Relaxed structures from a DFT study of a free-standing (112) film of 3 cation layers cut from anatase (I41/amd) TiO2; bare

They can include metastable forms, forms that only their symmetry keeps from distorting, and reference structures, such as a clean host or a free molecule. Many lattices were held, and may come from another functional. Learned potentials proposed many of the starting structures, and made any amorphous part.

A film (12 O and 6 Ti atoms), relaxed in r2SCAN+rVV10:
18
Lattice="5.3382 0 0 0 5.4615 0 0 0 20.5" pbc="T T F"
O 1.407 0.16 7.007
O 2.597 2.891 7.007
Ti 1.574 1.672 7.986
Ti 2.429 4.402 7.986
O 2.748 0.811 8.991
O 1.255 3.542 8.99
O 0.006 1.421 9.218
O 3.998 4.152 9.218
Ti 4.165 0.363 10.25
Ti 5.177 3.093 10.25
O 3.998 2.034 11.283
O 0.005 4.765 11.283
O 1.256 2.645 11.509
O 2.747 5.376 11.509
Ti 2.429 1.785 12.514
Ti 1.574 4.516 12.514
O 1.407 0.566 13.493
O 2.597 3.297 13.493
